Relaxed structures from a DFT study of the reaction Hf(NEtMe)4 → Hf(NEtMe)3* + NEtMe* (dissociative adsorption) on bare monoclinic HfO2(-111)

They can include metastable forms and reference structures, such as a clean host or a free molecule. Learned potentials proposed many of the starting structures, and made any amorphous part.

A slab (C12H32Hf37N4O72), relaxed in r2SCAN+rVV10 with the first 36 atoms held:
157
Lattice="11.8704 0 0 -4.9449 11.0328 0 0 0 27.5" pbc="T T F"
O 7.925 3.174 6
O 2.319 6.852 6
O -3.286 10.529 6
O 10.59 0.415 6.448
O 4.985 4.093 6.448
O -0.62 7.771 6.448
O 4.385 0.5 6.553
O -1.22 4.177 6.553
O 5.045 7.855 6.553
O 8.164 0.628 6.949
Hf 9.442 2.306 6.904
O 2.559 4.306 6.949
Hf 3.837 5.984 6.904
O -3.046 7.983 6.949
Hf -1.768 9.662 6.904
O 1.771 1.988 7.136
O 8.036 5.665 7.136
O 2.431 9.343 7.136
Hf 3.791 2.556 7.16
Hf -1.815 6.234 7.16
Hf 4.451 9.911 7.16
Hf 6.25 0.095 7.445
Hf 0.579 0.316 7.425
Hf 0.645 3.773 7.445
Hf 6.844 3.994 7.425
Hf 6.91 7.45 7.445
Hf 1.239 7.671 7.425
O 5.826 2.099 7.943
O 0.221 5.776 7.943
O 6.486 9.454 7.943
O -0.571 2.208 8.154
O 5.695 5.886 8.154
O 0.089 9.564 8.154
O 8.513 3.061 8.492
O 2.908 6.738 8.492
O -2.697 10.416 8.492
O 3.735 2.874 9.131
O -1.878 6.574 9.132
O 4.389 10.24 9.134
O 6.637 0.17 9.506
O 1.03 3.847 9.497
O 7.3 7.535 9.51
O 0.238 0.256 9.736
O 6.494 3.937 9.737
O 0.895 7.635 9.73
Hf 5.502 2.012 10.028
Hf -0.134 5.713 10.05
Hf 6.119 9.39 10.081
O 4.218 0.434 10.249
O -1.391 4.112 10.208
O 4.867 7.77 10.202
Hf -0.284 2.227 10.257
Hf 5.986 5.925 10.259
Hf 0.378 9.611 10.302
O 9.64 1.678 10.541
Hf 8.538 3.531 10.485
Hf 2.927 7.195 10.469
Hf -2.67 10.875 10.491
O 4.032 5.346 10.556
O -1.576 9.04 10.554
Hf 2.762 3.763 10.727
Hf 8.444 0.056 10.796
Hf -2.811 7.428 10.765
O 1.775 1.825 11.061
O 8.021 5.521 11.057
O 2.435 9.186 11.062
O 7.22 1.887 11.289
O 1.607 5.606 11.268
O -3.973 9.27 11.319
O 4.522 2.901 11.635
O -1.074 6.608 11.639
O 5.165 10.218 11.661
O -0.296 2.644 12.257
O 5.973 6.371 12.276
O 0.389 9.987 12.342
O 8.787 3.542 12.568
O 3.116 7.229 12.599
O -2.341 10.906 12.67
O 2.415 3.721 12.809
O -3.16 7.34 12.897
O 3.083 11.014 12.924
Hf 2.15 9.089 13.225
Hf 1.373 1.789 13.301
Hf 7.6 1.992 13.325
Hf 7.644 5.43 13.31
Hf -3.619 9.348 13.346
Hf 1.968 5.686 13.352
O 0.25 0.107 13.608
Hf 4.45 3.287 13.58
O 6.472 3.778 13.646
O 0.024 5.115 13.596
Hf -1.199 6.778 13.728
Hf -1.248 3.435 13.813
O 6.392 8.792 13.847
O 5.677 1.48 13.856
Hf 5.085 7.135 13.875
Hf -0.609 10.989 13.877
O 0.904 7.492 14.013
Hf 5.139 10.582 13.975
O 3.868 5.289 14.212
O 9.44 1.698 14.253
O 3.242 1.778 14.262
O 9.463 5.222 14.297
O -1.605 8.887 14.295
O 3.907 8.902 14.283
O 0.336 2.665 14.736
O 6.596 6.26 14.773
O 1.115 9.962 14.803
H 1.31 4.756 15.515
H -3.091 10.107 15.839
Hf -0.003 8.782 15.904
N 5.399 10.543 16.03
N -0.916 6.794 16.063
H 11.08 1.468 16.178
H -2.799 7.781 16.23
N -1.071 10.693 16.151
H 2.062 0.765 16.322
H -0.854 4.717 16.441
C 1.193 5.378 16.408
H 1.771 6.303 16.357
H 4.926 8.522 16.41
H 4.29 1.686 16.543
H 9.008 6.056 16.527
C -2.499 10.781 16.469
H 5.67 0.595 16.676
C -0.283 5.626 16.699
C -2.247 6.949 16.678
C 10.733 0.669 16.83
H 6.603 8.951 16.782
C 5.564 9.325 16.794
C 4.608 0.699 16.912
H 2.574 9.971 16.909
H 8.755 1.484 17.098
H 1.627 4.771 17.205
H 11.597 0.408 17.463
H -2.718 10.481 17.5
C 9.605 1.186 17.718
N 1.033 8.733 17.664
H -0.4 5.73 17.787
H -2.18 7.131 17.761
C 2.242 9.526 17.85
H 5.286 9.464 17.847
H 3.072 8.917 18.221
H 9.929 2.053 18.302
H 9.259 0.422 18.419
C 4.41 0.656 18.421
H 2.077 10.336 18.577
H 3.406 0.964 18.713
H 1.756 6.328 18.846
H -0.4 7.687 18.759
H -0.353 10.686 18.806
H 5.115 1.339 18.9
C 0.578 8.153 18.92
C 1.519 7.128 19.548
H 0.414 8.957 19.658
H 2.456 7.584 19.868
H 1.052 6.685 20.43

A slab (C12H32Hf37N4O72), relaxed in r2SCAN+rVV10 with the first 36 atoms held:
157
Lattice="11.8704 0 0 -4.9449 11.0328 0 0 0 27.5" pbc="T T F"
O 7.925 3.174 6
O 2.319 6.852 6
O -3.286 10.529 6
O 10.59 0.415 6.448
O 4.985 4.093 6.448
O -0.62 7.771 6.448
O 4.385 0.5 6.553
O -1.22 4.177 6.553
O 5.045 7.855 6.553
O 8.164 0.628 6.949
Hf 9.442 2.306 6.904
O 2.559 4.306 6.949
Hf 3.837 5.984 6.904
O -3.046 7.983 6.949
Hf -1.768 9.662 6.904
O 1.771 1.988 7.136
O 8.036 5.665 7.136
O 2.431 9.343 7.136
Hf 3.791 2.556 7.16
Hf -1.815 6.234 7.16
Hf 4.451 9.911 7.16
Hf 6.25 0.095 7.445
Hf 0.579 0.316 7.425
Hf 0.645 3.773 7.445
Hf 6.844 3.994 7.425
Hf 6.91 7.45 7.445
Hf 1.239 7.671 7.425
O 5.826 2.099 7.943
O 0.221 5.776 7.943
O 6.486 9.454 7.943
O -0.571 2.208 8.154
O 5.695 5.886 8.154
O 0.089 9.564 8.154
O 8.513 3.061 8.492
O 2.908 6.738 8.492
O -2.697 10.416 8.492
O 3.737 2.872 9.13
O -1.877 6.575 9.134
O 4.389 10.243 9.134
O 6.637 0.171 9.506
O 1.029 3.849 9.497
O 7.302 7.534 9.512
O 0.236 0.257 9.736
O 6.493 3.937 9.737
O 0.894 7.635 9.731
Hf 5.504 2.011 10.028
Hf -0.136 5.713 10.048
Hf 6.119 9.392 10.08
O 4.218 0.433 10.249
O -1.393 4.112 10.201
O 4.868 7.771 10.196
Hf -0.286 2.229 10.258
Hf 5.984 5.926 10.259
Hf 0.378 9.611 10.302
O 9.642 1.678 10.548
Hf 8.538 3.531 10.487
Hf 2.929 7.201 10.467
Hf -2.671 10.874 10.491
O 4.029 5.347 10.554
O -1.574 9.037 10.556
Hf 2.763 3.761 10.72
Hf 8.442 0.056 10.798
Hf -2.811 7.427 10.768
O 1.773 1.824 11.055
O 8.018 5.521 11.059
O 2.433 9.189 11.063
O 7.221 1.887 11.29
O 1.604 5.607 11.265
O -3.973 9.272 11.315
O 4.525 2.903 11.632
O -1.07 6.594 11.653
O 5.162 10.216 11.661
O -0.289 2.671 12.259
O 5.962 6.367 12.277
O 0.388 9.986 12.342
O 8.791 3.542 12.571
O 3.122 7.235 12.593
O -2.341 10.905 12.669
O 2.418 3.72 12.798
O -3.165 7.346 12.891
O 3.083 11.019 12.928
Hf 2.144 9.089 13.231
Hf 1.376 1.789 13.295
Hf 7.604 1.997 13.327
Hf 7.639 5.433 13.305
Hf 1.971 5.685 13.331
Hf -3.621 9.349 13.345
O 0.243 0.108 13.587
Hf 4.448 3.289 13.578
O 6.471 3.781 13.648
O 0.048 5.12 13.677
Hf -1.201 6.789 13.739
Hf -1.237 3.437 13.829
O 6.386 8.793 13.838
O 5.677 1.484 13.851
Hf 5.079 7.142 13.877
Hf -0.606 10.994 13.875
O 0.914 7.489 14.013
Hf 5.138 10.584 13.97
O 3.843 5.292 14.226
O 9.444 1.702 14.261
O 3.244 1.783 14.254
O 9.455 5.239 14.278
O -1.619 8.883 14.301
O 3.903 8.908 14.282
O 0.344 2.644 14.737
O 6.592 6.265 14.773
O 1.095 9.962 14.803
H -3.115 10.183 15.81
Hf -0.023 8.793 15.923
H 0.591 5.362 15.987
N 5.409 10.524 16.025
N -0.9 6.816 16.066
N -1.085 10.72 16.147
H 11.071 1.451 16.198
H 2.074 0.836 16.289
H -1.767 4.222 16.278
H -3.041 6.846 16.32
H 4.883 8.517 16.413
C -2.514 10.844 16.445
H 4.29 1.707 16.553
H 5.663 0.607 16.676
C -0.184 5.683 16.685
H 6.594 8.879 16.698
C 10.744 0.636 16.841
C -2.116 7.193 16.8
C 5.571 9.292 16.769
C 4.602 0.716 16.913
H -2.222 8.295 16.877
H 2.506 10.056 16.855
C -1.041 4.476 17.056
H 8.774 1.457 17.158
H -0.401 3.613 17.234
H 11.621 0.373 17.456
H -2.754 10.555 17.475
H 0.334 6.011 17.591
N 1.048 8.752 17.667
C 9.623 1.119 17.758
H -2.106 6.828 17.83
H 5.355 9.431 17.835
C 2.228 9.601 17.806
H -1.63 4.658 17.958
H 3.096 9.029 18.145
H 9.273 0.32 18.416
C 4.404 0.66 18.422
H 9.954 1.949 18.389
H 2.053 10.403 18.54
H 3.402 0.973 18.716
H 2.062 6.458 18.767
H -0.249 7.604 18.83
H -0.368 10.683 18.797
H 5.114 1.331 18.909
C 0.697 8.142 18.943
C 1.751 7.193 19.513
H 0.509 8.931 19.69
H 2.639 7.729 19.845
H 1.347 6.659 20.376

A slab (C12H32Hf37N4O72), relaxed in r2SCAN+rVV10 with the first 36 atoms held:
157
Lattice="11.8704 0 0 -4.9449 11.0328 0 0 0 27.5" pbc="T T F"
O 7.924 3.174 6
O 2.319 6.852 6
O -3.286 10.529 6
O 10.59 0.416 6.448
O 4.985 4.093 6.448
O -0.62 7.771 6.448
O 4.385 0.5 6.553
O -1.22 4.177 6.553
O 5.045 7.855 6.553
O 8.164 0.628 6.949
Hf 9.442 2.306 6.904
O 2.559 4.306 6.949
Hf 3.837 5.984 6.904
O -3.046 7.983 6.949
Hf -1.768 9.662 6.904
O 1.771 1.988 7.136
O 8.036 5.665 7.136
O 2.431 9.343 7.136
Hf 3.79 2.556 7.16
Hf -1.815 6.234 7.16
Hf 4.451 9.911 7.16
Hf 6.25 0.095 7.445
Hf 0.579 0.316 7.425
Hf 0.645 3.773 7.445
Hf 6.844 3.994 7.425
Hf 6.91 7.45 7.445
Hf 1.239 7.671 7.425
O 5.826 2.098 7.943
O 0.221 5.776 7.943
O 6.486 9.454 7.943
O -0.571 2.208 8.154
O 5.695 5.886 8.154
O 0.09 9.564 8.154
O 8.513 3.06 8.492
O 2.908 6.738 8.492
O -2.697 10.416 8.492
O 3.732 2.89 9.132
O -1.858 6.566 9.124
O 4.384 10.247 9.133
O 6.639 0.179 9.504
O 1.035 3.857 9.499
O 7.292 7.532 9.496
O 0.225 0.264 9.726
O 6.49 3.946 9.74
O 0.894 7.614 9.736
Hf -0.113 5.688 10.03
Hf 6.135 9.385 10.022
Hf 5.494 2.031 10.064
O 4.217 0.427 10.203
O -1.395 4.105 10.207
O 4.881 7.781 10.23
Hf -0.285 2.244 10.263
Hf 5.97 5.925 10.316
Hf 0.382 9.593 10.26
Hf 8.523 3.496 10.487
Hf 2.94 7.212 10.504
O -1.564 9.018 10.547
Hf -2.668 10.887 10.489
O 9.646 1.673 10.565
O 4.028 5.354 10.571
Hf -2.828 7.444 10.705
Hf 8.349 0.109 10.773
Hf 2.789 3.741 10.753
O 1.755 1.824 11.047
O 8.065 5.501 11.006
O 2.429 9.193 11.058
O 7.22 1.939 11.304
O 1.623 5.595 11.289
O -3.996 9.263 11.264
O -1.078 6.56 11.632
O 5.173 10.256 11.623
O 4.51 2.893 11.65
O -0.254 2.746 12.267
O 6.029 6.303 12.338
O 0.38 10.034 12.267
O -2.387 10.873 12.586
O 8.754 3.582 12.662
O 3.242 7.255 12.659
O 2.4 3.651 12.85
O -3.174 7.334 12.795
O 7.998 0.036 12.853
Hf 7.746 5.435 13.173
Hf 1.39 1.737 13.302
Hf 2.019 5.672 13.321
Hf 2.069 9.146 13.314
Hf -3.603 9.32 13.315
Hf 7.643 2.022 13.53
O 0.241 0.06 13.639
Hf -1.114 6.908 13.593
O 0.887 7.468 13.608
Hf 5.145 10.568 13.575
Hf 4.379 3.173 13.691
O 5.658 1.456 13.758
O 6.44 3.831 13.803
Hf -0.544 10.811 13.832
Hf -1.151 3.471 13.872
O 0.12 5.156 13.88
O 6.382 8.742 13.862
O 9.651 1.531 14.036
Hf 4.99 7.188 14.03
O 3.911 5.236 14.13
O -1.747 8.921 14.225
O 3.914 9.09 14.246
O 3.199 1.59 14.282
O -2.316 5.378 14.281
O 0.356 2.587 14.767
O 0.977 9.963 14.768
O 6.752 6.1 14.856
H 7.057 0.723 15.531
N 7.856 2.721 15.858
H 2.553 6.719 15.908
H 9.959 2.57 16.02
H 2.469 3.481 16.048
Hf 6.375 4.46 15.979
H 5.33 1.335 16.137
N 4.605 7.16 16.149
H 5.727 9.911 16.099
H 8.682 0.811 16.215
C 7.701 1.293 16.221
N 4.595 3.306 16.207
H 9.3 4.21 16.262
H 2.85 8.376 16.388
C 9.136 3.152 16.476
H 3.337 4.976 16.495
H 8.634 6.146 16.524
C 3.217 7.349 16.521
H 3.647 1.481 16.571
C 3.308 3.901 16.621
C 4.637 1.918 16.737
H 6.505 7.704 16.764
C 5.474 7.943 17.022
C 5.315 9.472 17.014
H 4.275 9.784 17.115
H 7.266 1.132 17.21
C 8.321 6.073 17.569
H 3.025 7.06 17.568
H 3.114 3.689 17.676
N 7.087 5.31 17.709
H 5.88 9.903 17.845
H 8.186 7.1 17.937
C 9.258 2.916 17.978
H 9.148 5.631 18.145
H 5.326 7.621 18.066
C 4.996 1.753 18.208
H 9.292 1.854 18.218
H 10.188 3.361 18.337
H 5.086 0.686 18.43
H 5.948 2.229 18.459
H 8.424 3.374 18.509
H 4.546 5.752 18.611
H 4.229 2.156 18.87
H 4.914 4.078 19.016
C 6.621 5.409 19.084
C 5.146 5.111 19.258
H 6.813 6.433 19.437
H 7.216 4.757 19.748
H 4.845 5.285 20.293
